Relaxed surfaces of ScYSb2 (R-3m)

Miller indices refer to the conventional cell with roughly a = 4.2 Å, c = 20.8 Å. A slab's termination, or an adsorbate's site, needn't be the most stable one. Unless it was free, the lattice is the bulk crystal's, which may come from another functional.

A (10-14) slab (6 Sb, 3 Sc and 3 Y atoms), relaxed in r2SCAN:
12
Lattice="4.2782 0 0 0 8.5474 0 0 0 21.468" pbc="T T F"
Sb 0 4.369 7.568
Sb 0 8.454 7.67
Y 2.139 2.135 7.762
Sc 2.139 6.412 7.877
Sc 0 0 10.734
Sb 2.139 2.048 10.747
Y 0 4.274 10.734
Sb 2.139 6.499 10.721
Sc 2.139 2.135 13.591
Y 2.139 6.413 13.706
Sb 0 0.094 13.798
Sb 0 4.178 13.9

A (10-14) slab with H added as an adsorbate (1 H, 12 Sb, 6 Sc and 6 Y atoms), relaxed in r2SCAN with the first 16 atoms held:
25
Lattice="-8.5564 0 0 -4.2782 -8.5474 0 0 0 21.468" pbc="T T F"
Sb -8.556 -4.178 6.318
Sb -4.278 -4.178 6.318
Sb -8.556 -0.094 6.42
Sb -4.278 -0.094 6.42
Y -10.695 -6.413 6.512
Y -6.417 -6.413 6.512
Sc -6.417 -2.135 6.627
Sc -2.139 -2.135 6.627
Sb -10.695 -6.499 9.497
Sb -6.417 -6.499 9.497
Y -8.556 -4.274 9.484
Y -4.278 -4.274 9.484
Sb -6.417 -2.048 9.471
Sb -2.139 -2.048 9.471
Sc -4.278 0 9.484
Sc 0 0 9.484
Sc -6.461 -6.393 12.32
Sc -10.64 -6.328 12.331
Y -6.361 -2.23 12.447
Y -2.152 -2.124 12.433
Sb -12.687 -8.459 12.522
Sb -8.596 -8.456 12.566
Sb -4.254 -4.393 12.682
Sb -8.548 -4.344 12.681
H -5.888 -8.352 13.161

A (10-14) slab with H added as an adsorbate (1 H, 12 Sb, 6 Sc and 6 Y atoms), relaxed in r2SCAN with the first 16 atoms held:
25
Lattice="-8.5564 0 0 -4.2782 -8.5474 0 0 0 21.468" pbc="T T F"
Sb -8.556 -4.178 6.318
Sb -4.278 -4.178 6.318
Sb -8.556 -0.094 6.42
Sb -4.278 -0.094 6.42
Y -10.695 -6.413 6.512
Y -6.417 -6.413 6.512
Sc -6.417 -2.135 6.627
Sc -2.139 -2.135 6.627
Sb -10.695 -6.499 9.497
Sb -6.417 -6.499 9.497
Y -8.556 -4.274 9.484
Y -4.278 -4.274 9.484
Sb -6.417 -2.048 9.471
Sb -2.139 -2.048 9.471
Sc -4.278 0 9.484
Sc 0 0 9.484
Sc -10.589 -6.346 12.333
Sc -6.524 -6.346 12.333
Y -6.392 -2.136 12.429
Y -2.164 -2.136 12.429
Sb -4.278 -8.274 12.532
Sb -8.556 -8.45 12.599
Sb -4.278 -4.382 12.665
Sb -8.556 -4.314 12.685
H -8.556 -1.418 13.254

A (10-14) slab with H added as an adsorbate (1 H, 12 Sb, 6 Sc and 6 Y atoms), relaxed in r2SCAN with the first 16 atoms held:
25
Lattice="-8.5564 0 0 -4.2782 -8.5474 0 0 0 21.468" pbc="T T F"
Sb -8.556 -4.178 6.318
Sb -4.278 -4.178 6.318
Sb -8.556 -0.094 6.42
Sb -4.278 -0.094 6.42
Y -10.695 -6.413 6.512
Y -6.417 -6.413 6.512
Sc -6.417 -2.135 6.627
Sc -2.139 -2.135 6.627
Sb -10.695 -6.499 9.497
Sb -6.417 -6.499 9.497
Y -8.556 -4.274 9.484
Y -4.278 -4.274 9.484
Sb -6.417 -2.048 9.471
Sb -2.139 -2.048 9.471
Sc -4.278 0 9.484
Sc 0 0 9.484
Sc -10.753 -6.4 12.31
Sc -6.36 -6.4 12.31
Y -6.473 -2.171 12.442
Y -2.084 -2.171 12.442
Sb -4.278 -8.459 12.593
Sb -4.278 -0.017 12.557
Sb -8.556 -4.393 12.691
Sb -4.278 -4.348 12.672
H -8.556 -6.753 13

A (10-14) slab with H added as an adsorbate (1 H, 12 Sb, 6 Sc and 6 Y atoms), relaxed in r2SCAN with the first 16 atoms held:
25
Lattice="-8.5564 0 0 -4.2782 -8.5474 0 0 0 21.468" pbc="T T F"
Sb -8.556 -4.178 6.318
Sb -4.278 -4.178 6.318
Sb -8.556 -0.094 6.42
Sb -4.278 -0.094 6.42
Y -10.695 -6.413 6.512
Y -6.417 -6.413 6.512
Sc -6.417 -2.135 6.627
Sc -2.139 -2.135 6.627
Sb -10.695 -6.499 9.497
Sb -6.417 -6.499 9.497
Y -8.556 -4.274 9.484
Y -4.278 -4.274 9.484
Sb -6.417 -2.048 9.471
Sb -2.139 -2.048 9.471
Sc -4.278 0 9.484
Sc 0 0 9.484
Sc -6.417 -6.395 12.355
Sb -8.517 -8.466 12.513
Sb -4.318 -8.466 12.513
Y -6.417 -2.105 12.473
Y -2.139 -2.145 12.473
Sc -10.695 -6.401 12.591
Sb -8.517 -4.33 12.634
Sb -4.317 -4.33 12.634
H -10.695 -6.495 14.403

A (10-14) slab with CO added as an adsorbate (1 C, 1 O, 12 Sb, 6 Sc and 6 Y atoms), relaxed in r2SCAN with the first 16 atoms held:
26
Lattice="-8.5564 0 0 -4.2782 -8.5474 0 0 0 21.468" pbc="T T F"
Sb -8.556 -4.178 6.318
Sb -4.278 -4.178 6.318
Sb -8.556 -0.094 6.42
Sb -4.278 -0.094 6.42
Y -10.695 -6.413 6.512
Y -6.417 -6.413 6.512
Sc -6.417 -2.135 6.627
Sc -2.139 -2.135 6.627
Sb -10.695 -6.499 9.497
Sb -6.417 -6.499 9.497
Y -8.556 -4.274 9.484
Y -4.278 -4.274 9.484
Sb -6.417 -2.048 9.471
Sb -2.139 -2.048 9.471
Sc -4.278 0 9.484
Sc 0 0 9.484
Sc -10.697 -6.411 12.338
Sc -6.415 -6.41 12.373
Sb -8.564 -8.456 12.549
Sb -4.272 -8.457 12.549
Y -6.418 -2.132 12.455
Y -2.14 -2.134 12.455
Sb -8.564 -4.363 12.651
Sb -4.272 -4.363 12.652
C -6.461 -6.389 14.701
O -6.485 -6.379 15.834

A (10-14) slab with CO added as an adsorbate (1 C, 1 O, 12 Sb, 6 Sc and 6 Y atoms), relaxed in r2SCAN with the first 16 atoms held:
26
Lattice="-8.5564 0 0 -4.2782 -8.5474 0 0 0 21.468" pbc="T T F"
Sb -8.556 -4.178 6.318
Sb -4.278 -4.178 6.318
Sb -8.556 -0.094 6.42
Sb -4.278 -0.094 6.42
Y -10.695 -6.413 6.512
Y -6.417 -6.413 6.512
Sc -6.417 -2.135 6.627
Sc -2.139 -2.135 6.627
Sb -10.695 -6.499 9.497
Sb -6.417 -6.499 9.497
Y -8.556 -4.274 9.484
Y -4.278 -4.274 9.484
Sb -6.417 -2.048 9.471
Sb -2.139 -2.048 9.471
Sc -4.278 0 9.484
Sc 0 0 9.484
Sc -10.695 -6.416 12.338
Sc -6.418 -6.416 12.343
Y -6.418 -2.131 12.453
Y -2.138 -2.126 12.492
Sb -8.562 -8.45 12.552
Sb -4.273 -8.449 12.551
Sb -8.55 -4.376 12.652
Sb -4.285 -4.377 12.651
C -2.183 -2.668 14.976
O -2.205 -2.948 16.072
